Relaxed surfaces of PS10BPt12O44F4 (P2)

Miller indices refer to the conventional cell with roughly a = 6.1 Å, b = 8.9 Å, c = 18.1 Å, beta = 89.8°. A slab's termination, or an adsorbate's site, needn't be the most stable one. Unless it was free, the lattice is the bulk crystal's, which may come from another functional.

A (001) slab (1 B, 4 F, 44 O, 1 P, 12 Pt and 10 S atoms), relaxed in r2SCAN with the first 42 atoms held:
72
Lattice="6.137 0 0 0 8.8605 0 0 0 32.3664" pbc="T T F"
O 4.959 5.258 11.567
O 4.951 8.041 11.571
S 0.07 0 11.685
S 0.056 4.421 11.674
O 1.297 5.227 11.712
O 1.293 8.039 11.715
O 6.092 0.803 12.906
O 6.091 3.603 12.891
Pt 4.635 2.205 13.196
Pt 1.629 6.632 13.163
O 3.211 0.821 13.444
O 3.209 3.584 13.439
O 1.906 5.246 14.567
O 1.895 8.023 14.569
S 3.156 4.428 14.689
O 4.379 5.249 14.727
S 3.13 8.855 14.703
O 4.364 8.045 14.77
O 3.003 0.818 15.913
O 3.044 3.623 15.912
Pt 1.564 2.215 16.194
Pt 4.672 6.653 16.217
O 0.158 0.856 16.43
O 0.141 3.615 16.476
O 4.966 5.258 17.641
O 4.92 8.01 17.621
P 0.067 -0.001 17.714
S 0.067 4.438 17.714
O 1.304 5.258 17.787
O 1.351 8.01 17.807
O 6.112 0.856 18.998
O 6.13 3.615 18.952
Pt 4.706 2.215 19.233
Pt 1.598 6.653 19.211
O 3.267 0.818 19.515
O 3.227 3.623 19.516
S 3.115 4.428 20.739
O 1.891 5.249 20.701
O 1.906 8.045 20.658
S 3.14 8.855 20.725
O 4.365 5.246 20.861
O 4.376 8.023 20.859
F 2.823 4.016 7.438
O 3.822 1.177 7.509
O 2.119 8.32 7.826
Pt 0.179 8.218 8.313
S 3.24 0.243 8.402
B 2.913 4.609 8.625
O 4.346 7.994 8.673
F 4.257 5.228 8.757
F 1.978 5.528 8.942
F 2.978 3.587 9.708
O 2.914 0.739 9.779
Pt 1.542 2.196 10.102
Pt 4.655 6.661 10.155
O 0.112 0.854 10.439
O 0.121 3.595 10.429
O 3.024 0.779 21.995
O 3.044 3.58 22.001
Pt 4.702 6.647 22.256
Pt 1.637 2.189 22.466
O 0.339 3.686 22.664
O 0.148 0.892 22.857
O 4.992 5.289 23.65
O 4.857 8.003 23.662
Pt 3.952 2.583 23.947
S 0.031 4.411 23.971
S 5.793 0.205 24.13
O 1.166 5.025 24.559
O 4.815 1.094 24.907
O 5.52 3.415 24.902
O 0.703 8.648 24.99

A (001) slab (1 B, 4 F, 44 O, 1 P, 12 Pt and 10 S atoms), relaxed in r2SCAN with the first 40 atoms held:
72
Lattice="6.137 0 0 0 8.8605 0 0 0 32.0678" pbc="T T F"
S 0.07 0 11.386
S 0.056 4.421 11.375
O 1.297 5.227 11.413
O 1.293 8.039 11.416
O 6.092 0.803 12.608
O 6.091 3.603 12.592
Pt 4.635 2.205 12.898
Pt 1.629 6.632 12.865
O 3.211 0.821 13.145
O 3.209 3.584 13.14
O 1.906 5.246 14.268
O 1.895 8.023 14.27
S 3.156 4.428 14.39
O 4.379 5.249 14.428
S 3.13 8.855 14.404
O 4.364 8.045 14.471
O 3.003 0.818 15.614
O 3.044 3.623 15.613
Pt 1.564 2.215 15.896
Pt 4.672 6.653 15.918
O 0.158 0.856 16.131
O 0.141 3.615 16.177
O 4.966 5.258 17.342
O 4.92 8.01 17.322
P 0.067 -0.001 17.415
S 0.067 4.438 17.415
O 1.304 5.258 17.488
O 1.351 8.01 17.508
O 6.112 0.856 18.699
O 6.13 3.615 18.653
Pt 4.706 2.215 18.935
Pt 1.598 6.653 18.912
O 3.267 0.818 19.216
O 3.227 3.623 19.217
S 3.115 4.428 20.44
O 1.891 5.249 20.402
O 1.906 8.045 20.359
S 3.14 8.855 20.426
O 4.365 5.246 20.562
O 4.376 8.023 20.56
O 3.046 0.642 7.09
F 3.215 3.602 7.279
B 2.993 4.42 8.299
F 1.89 5.17 8.311
S 2.929 8.781 8.317
F 4.205 5.249 8.5
O 1.784 7.951 8.528
O 4.253 8.022 8.51
O 3.028 0.963 9.504
F 2.995 3.607 9.589
Pt 1.58 2.183 9.87
Pt 4.594 6.681 9.881
O 0.14 0.844 10.152
O 0.131 3.567 10.154
O 4.97 5.256 11.284
O 4.955 8.05 11.281
O 3.035 0.771 21.713
O 3.045 3.572 21.714
Pt 4.708 6.655 21.954
Pt 1.648 2.177 22.119
O 0.338 3.678 22.303
O 0.127 0.901 22.556
O 5.102 5.332 23.384
O 4.876 7.997 23.409
Pt 3.89 2.622 23.618
S 0.043 4.338 23.614
S 5.726 0.279 23.811
O 1.303 4.866 24.19
Pt 1.193 6.862 24.483
O 4.789 1.115 24.62
O 5.582 3.391 24.576
O 0.707 8.8 24.73

A (001) slab (1 B, 4 F, 44 O, 1 P, 12 Pt and 10 S atoms), relaxed in r2SCAN with the first 40 atoms held:
72
Lattice="6.137 0 0 0 8.8605 0 0 0 32.0678" pbc="T T F"
S 0.07 0 11.386
S 0.056 4.421 11.375
O 1.297 5.227 11.413
O 1.293 8.039 11.416
O 6.092 0.803 12.608
O 6.091 3.603 12.592
Pt 4.635 2.205 12.898
Pt 1.629 6.632 12.865
O 3.211 0.821 13.145
O 3.209 3.584 13.14
O 1.906 5.246 14.268
O 1.895 8.023 14.27
S 3.156 4.428 14.39
O 4.379 5.249 14.428
S 3.13 8.855 14.404
O 4.364 8.045 14.471
O 3.003 0.818 15.614
O 3.044 3.623 15.613
Pt 1.564 2.215 15.896
Pt 4.672 6.653 15.918
O 0.158 0.856 16.131
O 0.141 3.615 16.177
O 4.966 5.258 17.342
O 4.92 8.01 17.322
P 0.067 -0.001 17.415
S 0.067 4.438 17.415
O 1.304 5.258 17.488
O 1.351 8.01 17.508
O 6.112 0.856 18.699
O 6.13 3.615 18.653
Pt 4.706 2.215 18.935
Pt 1.598 6.653 18.912
O 3.267 0.818 19.216
O 3.227 3.623 19.217
S 3.115 4.428 20.44
O 1.891 5.249 20.402
O 1.906 8.045 20.359
S 3.14 8.855 20.426
O 4.365 5.246 20.562
O 4.376 8.023 20.56
O 2.996 0.664 7.131
F 3.255 3.593 7.268
B 3.01 4.403 8.287
F 1.898 5.14 8.291
S 2.907 8.77 8.338
F 4.211 5.247 8.503
O 1.777 7.912 8.539
O 4.236 8.01 8.498
O 2.997 0.904 9.565
F 3.008 3.587 9.577
Pt 1.58 2.181 9.873
Pt 4.595 6.683 9.879
O 0.138 0.844 10.151
O 0.133 3.572 10.152
O 4.972 5.261 11.287
O 4.956 8.048 11.283
O 3.036 0.772 21.712
O 3.046 3.572 21.714
Pt 4.707 6.654 21.954
Pt 1.65 2.178 22.122
O 0.339 3.678 22.31
O 0.128 0.902 22.558
O 5.096 5.328 23.384
O 4.874 7.999 23.407
Pt 3.887 2.621 23.627
S 0.039 4.339 23.62
S 5.727 0.277 23.811
O 1.298 4.865 24.199
Pt 1.194 6.86 24.487
O 4.793 1.113 24.624
O 5.578 3.392 24.583
O 0.711 8.797 24.727

A (101) slab (2 B, 8 F, 88 O, 2 P, 24 Pt and 20 S atoms), relaxed in r2SCAN with the first 55 atoms held:
144
Lattice="8.8605 0 0 0 19.1257 0 0 0 25.4573" pbc="T T F"
F 3.63 8.733 10.546
O 0.829 8.821 10.546
O 0.856 18.425 10.572
O 3.615 18.375 10.574
O 5.227 4.134 10.99
O 8.039 4.13 10.992
O 5.246 13.61 10.996
O 8.023 13.616 10.987
Pt 2.215 15.262 11.189
Pt 2.188 5.669 11.258
F 5.218 7.314 11.368
O 5.258 16.854 11.448
O 8.053 7.314 11.455
O 8.01 16.858 11.499
O 0.803 2.576 11.883
O 3.603 2.59 11.889
O 0.821 12.131 11.877
O 3.584 12.126 11.874
S 0 3.771 12.162
S 4.421 3.776 12.178
Pt 6.677 8.573 12.225
S 4.428 13.329 12.22
S 8.855 13.35 12.2
Pt 6.653 18.111 12.179
O 0.836 4.977 12.521
O 3.592 4.985 12.528
O 0.818 14.538 12.464
O 3.623 14.524 12.502
O 5.249 0.306 12.93
O 8.045 0.26 12.93
O 5.258 9.796 12.94
O 8.041 9.802 12.933
Pt 2.205 11.444 13.149
Pt 2.205 1.838 13.173
O 5.258 3.486 13.382
O 8.041 3.48 13.389
O 5.249 12.976 13.393
O 8.045 13.022 13.392
O 0.836 8.305 13.801
O 3.592 8.297 13.795
O 3.623 17.884 13.82
O 0.818 17.87 13.858
Pt 6.677 4.709 14.097
S 4.421 9.506 14.144
Pt 6.653 14.297 14.143
S 4.428 19.079 14.102
S 8.855 19.058 14.122
S 0 9.512 14.161
O 0.821 1.151 14.445
O 3.584 1.156 14.448
O 0.803 10.706 14.439
O 3.603 10.692 14.433
O 8.01 15.55 14.824
O 8.053 5.968 14.867
O 5.258 15.554 14.874
O 7.251 6.855 5.538
Pt 8.565 5.968 6.128
O 0.969 5.015 6.862
O 8.233 11.903 7.016
O 4.99 11.998 6.976
O 8.176 2.361 7.126
O 5.028 2.474 7.139
O 0.398 14.758 7.354
Pt 2.18 3.995 7.844
O 3.589 0.755 8.035
O 0.807 10.243 7.994
O 3.459 10.434 7.973
Pt 1.88 13.8 8.031
O 0.866 0.774 8.059
S 8.812 11.449 8.225
S 4.294 11.659 8.166
S 4.401 1.978 8.316
S 8.85 1.952 8.304
Pt 7.831 15.301 8.367
O 6.592 14.048 8.574
O 3.479 12.807 8.727
O 3.485 3.048 8.945
O 0.835 3.112 8.93
O 8.043 17.159 8.947
O 8.037 7.818 9.023
O 0.771 12.526 8.977
O 5.265 17.381 9.026
F 5.192 7.856 9.111
Pt 2.239 0.014 9.331
Pt 2.164 9.595 9.27
O 7.856 11.081 9.33
O 5.194 11.269 9.338
O 5.299 1.603 9.46
O 8.007 1.616 9.501
O 3.595 15.968 9.95
O 0.84 6.399 9.977
F 3.608 6.48 9.976
O 0.933 15.963 9.956
Pt 6.597 12.433 10.101
Pt 6.632 2.867 10.221
B 4.458 7.625 10.187
S 8.83 7.621 10.188
S 4.473 17.185 10.196
P 0.035 17.174 10.297
F 5.037 5.717 14.94
Pt 2.203 7.582 15.052
Pt 2.239 17.212 15.082
O 8.01 9.141 15.298
O 5.216 18.659 15.278
O 8.005 18.846 15.308
O 5.205 9.139 15.355
F 3.043 4.678 15.655
O 0.856 14.075 16.039
B 4.146 5.472 16.066
P 0.003 15.354 16.124
S 4.607 15.497 16.222
S 8.538 5.957 16.29
F 3.618 6.793 16.332
Pt 6.625 10.315 16.274
O 0.909 16.592 16.307
O 3.641 16.617 16.335
O 0.935 6.755 16.36
O 3.939 14.186 16.364
Pt 6.396 0.457 16.554
O 8.768 4.571 16.76
O 8.034 11.585 16.818
Pt 1.63 3.308 16.886
O 3.295 2.348 16.992
F 4.8 4.989 17.116
O 5.369 11.511 17.084
O 7.568 6.636 17.194
Pt 2.258 13.283 17.244
O 2.788 19.021 17.152
O 5.585 15.757 17.309
O 3.233 10.188 17.419
O 8.051 15.392 17.443
Pt 7.116 17.197 17.444
S 3.451 1.002 17.819
O 7.436 1.502 17.846
O 4.988 0.897 17.875
Pt 7.871 8.634 17.868
O 8.711 18.556 18.024
S 4.181 11.026 18.135
O 0.917 1.907 18.155
S 8.333 11.755 18.346
O 0.871 12.356 18.353
O 3.607 12.442 18.417
S 8.656 0.866 18.539
O 8.373 10.283 18.848

A (101) slab (2 B, 8 F, 88 O, 2 P, 24 Pt and 20 S atoms), relaxed in r2SCAN with the first 55 atoms held:
144
Lattice="8.8605 0 0 0 19.1257 0 0 0 25.4573" pbc="T T F"
F 3.63 8.733 10.546
O 0.829 8.821 10.546
O 0.856 18.425 10.572
O 3.615 18.375 10.574
O 5.227 4.134 10.99
O 8.039 4.13 10.992
O 5.246 13.61 10.996
O 8.023 13.616 10.987
Pt 2.215 15.262 11.189
Pt 2.188 5.669 11.258
F 5.218 7.314 11.368
O 5.258 16.854 11.448
O 8.053 7.314 11.455
O 8.01 16.858 11.499
O 0.803 2.576 11.883
O 3.603 2.59 11.889
O 0.821 12.131 11.877
O 3.584 12.126 11.874
S 0 3.771 12.162
S 4.421 3.776 12.178
Pt 6.677 8.573 12.225
S 4.428 13.329 12.22
S 8.855 13.35 12.2
Pt 6.653 18.111 12.179
O 0.836 4.977 12.521
O 3.592 4.985 12.528
O 0.818 14.538 12.464
O 3.623 14.524 12.502
O 5.249 0.306 12.93
O 8.045 0.26 12.93
O 5.258 9.796 12.94
O 8.041 9.802 12.933
Pt 2.205 11.444 13.149
Pt 2.205 1.838 13.173
O 5.258 3.486 13.382
O 8.041 3.48 13.389
O 5.249 12.976 13.393
O 8.045 13.022 13.392
O 0.836 8.305 13.801
O 3.592 8.297 13.795
O 3.623 17.884 13.82
O 0.818 17.87 13.858
Pt 6.677 4.709 14.097
S 4.421 9.506 14.144
Pt 6.653 14.297 14.143
S 4.428 19.079 14.102
S 8.855 19.058 14.122
S 0 9.512 14.161
O 0.821 1.151 14.445
O 3.584 1.156 14.448
O 0.803 10.706 14.439
O 3.603 10.692 14.433
O 8.01 15.55 14.824
O 8.053 5.968 14.867
O 5.258 15.554 14.874
O 7.321 6.945 5.536
Pt 8.607 6.038 6.155
O 0.982 5.06 6.906
O 8.227 11.899 7.015
O 4.986 11.999 6.974
O 8.193 2.372 7.128
O 5.037 2.459 7.141
O 0.394 14.761 7.336
Pt 2.186 4.016 7.868
O 3.59 0.751 8.043
O 0.806 10.244 7.992
O 3.457 10.434 7.971
Pt 1.873 13.8 8.018
O 0.87 0.774 8.066
S 8.809 11.45 8.224
S 4.291 11.662 8.164
S 4.406 1.973 8.32
S 8.858 1.957 8.309
Pt 7.827 15.312 8.341
O 6.586 14.065 8.572
O 3.473 12.809 8.723
O 3.495 3.046 8.946
O 0.845 3.111 8.942
O 8.045 17.164 8.945
O 8.037 7.819 9.024
O 0.766 12.53 8.972
O 5.266 17.384 9.027
F 5.192 7.856 9.111
Pt 2.24 0.012 9.336
Pt 2.163 9.597 9.269
O 7.855 11.08 9.33
O 5.19 11.272 9.337
O 5.301 1.598 9.465
O 8.009 1.617 9.5
O 3.595 15.969 9.949
O 0.84 6.399 9.978
F 3.608 6.48 9.976
O 0.932 15.96 9.957
Pt 6.595 12.432 10.1
Pt 6.633 2.866 10.223
B 4.458 7.626 10.188
S 8.83 7.622 10.189
S 4.474 17.182 10.195
P 0.035 17.17 10.295
F 5.037 5.718 14.94
Pt 2.203 7.583 15.052
Pt 2.24 17.212 15.082
O 8.01 9.138 15.297
O 5.215 18.661 15.279
O 8.004 18.847 15.306
O 5.204 9.138 15.355
F 3.044 4.68 15.658
B 4.147 5.474 16.067
O 0.84 14.061 16.05
P 0.006 15.35 16.126
S 4.607 15.503 16.223
S 8.538 5.96 16.29
F 3.618 6.795 16.332
Pt 6.625 10.319 16.26
O 0.912 16.586 16.306
O 3.645 16.625 16.333
O 0.933 6.762 16.36
O 3.934 14.195 16.37
Pt 6.397 0.46 16.554
O 8.77 4.576 16.763
O 8.038 11.579 16.8
Pt 1.634 3.31 16.891
O 3.3 2.354 17.002
F 4.802 4.993 17.118
O 5.376 11.522 17.07
O 7.567 6.64 17.194
Pt 2.265 13.275 17.245
O 2.803 19.027 17.163
O 5.586 15.763 17.309
O 8.047 15.401 17.442
Pt 7.116 17.204 17.445
O 3.269 10.174 17.452
S 3.461 1.009 17.834
O 7.444 1.509 17.835
O 5 0.911 17.88
Pt 7.842 8.64 17.87
O 8.712 18.558 18.018
S 4.211 11.039 18.144
O 0.92 1.906 18.159
S 8.34 11.761 18.326
O 0.919 12.254 18.321
O 3.625 12.447 18.421
S 8.658 0.868 18.537
O 8.289 10.302 18.86
